Relaxed structures from a DFT study of gaseous HBr; name: hydrogen bromide

They can include metastable forms and fragments. An ion may have rearranged or come apart. Learned potentials proposed many of the starting structures.

The cation of BrH (1 Br and 1 H atoms, charge +1, doublet), relaxed in ωB97X-D3(BJ):
2
pbc="F F F"
Br 0.718 0.097 -0.022
H -0.718 -0.097 0.022

The anion of BrH (1 Br and 1 H atoms, charge -1, doublet), relaxed in ωB97X-D3(BJ):
2
pbc="F F F"
Br 1.099 0.149 -0.034
H -1.099 -0.149 0.034
